Relaxed crystal structures

SmCoBi (F-43m), relaxed in r2SCAN:
{"group": "F-43m", "cell": {"a": 6.598}, "sites": [["Sm", "4a", 0, 0, 0], ["Bi", "4b", 0.5, 0.5, 0.5], ["Co", "4c", 0.25, 0.25, 0.25]]}
